Relaxed surfaces of CuAlTe2 (Pna21)

Miller indices refer to the conventional cell with roughly a = 7.3 Å, b = 8.5 Å, c = 7.0 Å. A slab's termination, or an adsorbate's site, needn't be the most stable one. Unless it was free, the lattice is the bulk crystal's, which may come from another functional.

A (010) slab (8 Al, 8 Cu and 16 Te atoms), relaxed in r2SCAN+rVV10:
32
Lattice="6.9906 0 0 0 7.3055 0 0 0 29.1878" pbc="T T F"
Te 2.598 4.123 6.835
Te 6.018 6.688 7.179
Cu 0.335 4.603 7.756
Al 3.663 6.028 8.07
Cu 3.46 3.348 9.11
Al 6.953 0.529 9.314
Te 2.594 0.757 9.306
Te 6.041 3.025 9.266
Cu 3.473 6.721 11.323
Al 6.937 4.237 11.405
Te 2.59 4.289 11.365
Te 6.041 6.707 11.5
Te 2.57 0.614 13.47
Cu 0.008 0.652 13.54
Al 3.471 3.089 13.54
Te 6.109 3.054 13.59
Cu 0.008 4.304 15.647
Al 3.471 6.742 15.647
Te 6.109 6.707 15.598
Te 2.57 4.267 15.718
Te 6.041 3.054 17.687
Te 2.59 0.637 17.823
Al 6.937 0.584 17.782
Cu 3.473 3.068 17.865
Al 6.953 4.182 19.874
Te 2.594 4.41 19.882
Te 6.041 6.678 19.922
Cu 3.46 7.001 20.078
Al 3.663 2.375 21.118
Cu 0.335 0.95 21.431
Te 6.018 3.035 22.009
Te 2.598 0.471 22.352

A (100) slab (8 Al, 8 Cu and 16 Te atoms), relaxed in r2SCAN+rVV10:
32
Lattice="6.9906 0 0 0 8.4699 0 0 0 26.5015" pbc="T T F"
Te 6.25 5.183 6.93
Te 6.05 1.027 7.215
Cu 3.953 5.028 7.818
Te 2.515 7.11 8.149
Al 6.843 7.25 8.321
Al 3.816 0.831 8.437
Te 2.481 3.078 8.437
Cu 6.85 3.196 8.411
Cu 3.473 7.661 10.501
Te 6.076 3.218 10.862
Al 3.436 3.366 10.862
Te 6.052 7.544 10.852
Te 2.547 1.149 11.985
Al 6.947 5.379 12.037
Te 2.604 5.579 11.982
Cu 6.967 1.151 12.108
Cu 3.471 5.386 14.393
Al 3.451 1.144 14.464
Te 6.099 1.344 14.52
Te 6.043 5.384 14.516
Te 2.557 3.309 15.649
Te 2.581 7.453 15.64
Al 6.932 7.601 15.639
Cu 6.968 3.426 16
Al 0.321 5.066 18.065
Te 5.976 7.313 18.065
Cu 3.355 7.431 18.09
Al 3.347 3.015 18.181
Te 6.01 2.875 18.353
Cu 0.458 0.793 18.683
Te 2.554 5.262 19.287
Te 2.754 0.948 19.571

A (120) slab (12 Al, 12 Cu and 24 Te atoms), relaxed in r2SCAN+rVV10 with the first 16 atoms held:
48
Lattice="6.9906 0 0 0 16.8886 0 0 0 22.9064" pbc="T T F"
Te 2.582 4.21 10.794
Te 2.631 8.437 10.795
Al 6.982 8.394 10.826
Al 6.982 12.612 10.834
Cu 0.018 4.223 10.855
Te 2.631 12.606 10.886
Te 2.582 16.825 10.882
Cu 0.018 16.884 10.863
Te 6.126 2.107 12.021
Cu 3.514 14.717 12.043
Te 6.077 14.777 12.024
Al 3.487 2.101 12.073
Al 3.487 6.319 12.081
Te 6.126 6.277 12.112
Cu 3.514 10.49 12.052
Te 6.077 10.503 12.113
Te 2.774 6.284 6.879
Te 2.78 10.491 6.972
Te 2.653 2.079 7.076
Te 2.744 14.732 7.05
Al 0.522 6.312 7.906
Cu 0.469 10.441 7.864
Cu 0.409 14.709 7.908
Al 0.36 2.137 8.165
Cu 3.316 4.258 8.34
Cu 3.364 8.371 8.305
Te 5.962 4.266 8.411
Te 6.034 8.407 8.365
Al 3.442 12.533 8.353
Te 6.146 12.579 8.364
Al 3.433 16.841 8.408
Te 6.098 16.803 8.403
Te 2.651 2.135 14.543
Te 2.539 6.306 14.542
Te 2.466 10.448 14.496
Te 2.603 14.798 14.504
Al 6.928 14.761 14.498
Al 6.937 2.18 14.553
Cu 6.86 6.342 14.602
Cu 6.812 10.456 14.567
Al 3.855 12.576 14.741
Cu 3.904 0.004 14.998
Cu 3.964 4.272 15.043
Al 4.017 8.401 15.001
Te 6.148 12.634 15.83
Te 6.275 4.223 15.935
Te 6.24 16.869 15.856
Te 6.269 8.429 16.027

A (011) slab (8 Al, 8 Cu and 16 Te atoms), relaxed in r2SCAN+rVV10 with the first 12 atoms held:
32
Lattice="7.3055 0 0 0 10.9822 0 0 0 24.3988" pbc="T T F"
Te 4.253 4.112 10.491
Te 6.706 9.603 10.491
Al 6.722 3.493 11.153
Al 4.236 8.984 11.153
Te 3.049 0.224 11.877
Te 0.604 5.715 11.877
Cu 3.011 5.108 12.521
Cu 0.642 10.6 12.521
Te 6.702 1.776 13.158
Te 4.257 7.267 13.158
Cu 4.294 1.258 13.876
Cu 6.664 6.749 13.876
Te 4.158 1.196 7.391
Te 6.801 6.687 7.391
Cu 7.146 4.619 8.656
Cu 3.813 10.11 8.656
Cu 6.03 0.417 8.866
Cu 4.928 5.908 8.866
Te 0.563 2.288 9.095
Te 3.09 7.779 9.095
Al 3.15 1.808 9.683
Al 0.503 7.299 9.683
Te 3.004 3.392 14.41
Te 0.648 8.883 14.41
Al 0.51 2.951 15.262
Al 3.142 8.442 15.262
Al 4.291 5.145 15.789
Al 6.667 10.636 15.789
Te 6.831 5.256 15.997
Te 4.127 10.747 15.997
Te 0.563 1.317 17.252
Te 3.09 6.808 17.252

A (011) slab (8 Al, 8 Cu and 16 Te atoms), relaxed in r2SCAN+rVV10 with the first 12 atoms held:
32
Lattice="7.3055 0 0 0 10.9822 0 0 0 24.4496" pbc="T T F"
Cu 3.011 5.108 10.574
Cu 0.642 10.6 10.574
Te 6.702 1.776 11.21
Te 4.257 7.267 11.21
Cu 4.294 1.258 11.928
Cu 6.664 6.749 11.928
Te 3.053 3.441 12.521
Te 0.6 8.932 12.521
Al 0.583 2.908 13.255
Al 3.07 8.399 13.255
Te 6.706 5.153 13.934
Te 4.253 10.644 13.934
Te 0.631 2.524 7.072
Te 3.021 8.015 7.072
Al 2.752 2.233 8.413
Te 4.305 4.248 8.415
Al 0.901 7.724 8.413
Te 6.653 9.739 8.415
Al 6.693 3.451 9.135
Al 4.265 8.942 9.135
Te 3.062 0.191 9.986
Te 0.591 5.682 9.986
Al 4.217 4.451 14.683
Al 6.741 9.942 14.683
Te 0.641 1.251 15.285
Te 3.012 6.742 15.285
Cu 3.306 1.297 15.577
Cu 0.347 6.788 15.577
Cu 5.743 2.039 16.051
Cu 5.215 7.53 16.051
Te 3.883 3.286 16.981
Te 7.075 8.777 16.981

A (010) slab (12 Al, 12 Cu and 24 Te atoms), relaxed in r2SCAN+rVV10 with the first 16 atoms held:
48
Lattice="6.9906 0 0 0 7.3055 0 0 0 37.6577" pbc="T T F"
Al 3.487 6.722 15.648
Te 6.126 6.702 15.6
Cu 0.018 4.294 15.658
Te 2.582 4.253 15.704
Te 6.077 3.053 17.719
Te 2.631 0.604 17.823
Al 6.982 0.583 17.775
Cu 3.514 3.011 17.765
Te 2.631 4.257 19.835
Al 6.982 4.236 19.883
Cu 3.514 6.664 19.893
Te 6.077 6.706 19.939
Cu 0.018 0.642 22
Te 2.582 0.6 21.954
Al 3.487 3.07 22.01
Te 6.126 3.049 22.058
Te 2.609 4.112 6.838
Te 6.025 6.68 7.182
Cu 0.347 4.599 7.761
Al 3.675 6.012 8.078
Cu 3.476 3.336 9.108
Al 6.967 0.516 9.316
Te 2.607 0.747 9.306
Te 6.058 3.015 9.271
Cu 3.489 6.706 11.317
Al 6.954 4.224 11.414
Te 2.606 4.275 11.363
Te 6.056 6.694 11.503
Cu 0.028 0.641 13.539
Te 2.589 0.594 13.468
Al 3.488 3.068 13.534
Te 6.126 3.042 13.6
Cu 0.028 4.293 24.118
Al 3.488 6.72 24.124
Te 6.126 6.694 24.058
Te 2.589 4.246 24.19
Al 6.954 0.572 26.244
Te 6.056 3.041 26.154
Te 2.606 0.622 26.294
Cu 3.489 3.053 26.34
Al 6.967 4.169 28.341
Te 2.607 4.4 28.352
Te 6.058 6.668 28.386
Cu 3.476 6.988 28.55
Al 3.675 2.36 29.579
Cu 0.347 0.946 29.897
Te 6.025 3.027 30.476
Te 2.609 0.459 30.82

A (100) slab (12 Al, 12 Cu and 24 Te atoms), relaxed in r2SCAN+rVV10 with the first 16 atoms held:
48
Lattice="6.9906 0 0 0 8.4699 0 0 0 33.807" pbc="T T F"
Cu 3.514 5.289 14.436
Al 3.487 1.063 14.494
Te 6.126 1.111 14.473
Te 6.077 5.243 14.477
Cu 0.018 3.181 15.719
Te 2.582 3.227 15.677
Te 2.631 7.358 15.681
Al 6.982 7.407 15.66
Te 6.126 3.124 18.126
Al 3.487 3.172 18.147
Cu 3.514 7.416 18.088
Te 6.077 7.462 18.13
Te 2.582 1.008 19.33
Te 2.631 5.346 19.334
Al 6.982 5.298 19.313
Cu 0.018 1.054 19.371
Te 6.259 5.099 6.902
Te 6.061 0.968 7.18
Cu 3.968 4.961 7.815
Te 2.533 7.043 8.167
Al 6.854 7.18 8.27
Al 3.834 0.768 8.42
Cu 6.856 3.126 8.403
Te 2.496 3.016 8.458
Cu 3.493 7.587 10.518
Te 6.074 7.471 10.796
Te 6.098 3.145 10.862
Al 3.456 3.293 10.889
Te 2.57 1.073 12.015
Al 6.97 5.328 12.01
Te 2.632 5.511 12.012
Cu 0.003 1.056 12.057
Cu 3.498 5.291 21.75
Al 3.474 1.093 21.797
Te 6.127 1.276 21.795
Te 6.065 5.308 21.792
Te 2.602 7.38 22.945
Al 6.951 7.528 22.918
Te 2.579 3.236 23.011
Cu 6.988 3.352 23.289
Te 5.991 7.251 25.349
Al 0.338 5.003 25.387
Cu 3.361 7.361 25.404
Al 3.359 2.945 25.537
Te 6.028 2.808 25.64
Cu 0.472 0.726 25.992
Te 2.565 5.203 26.627
Te 2.763 0.864 26.905
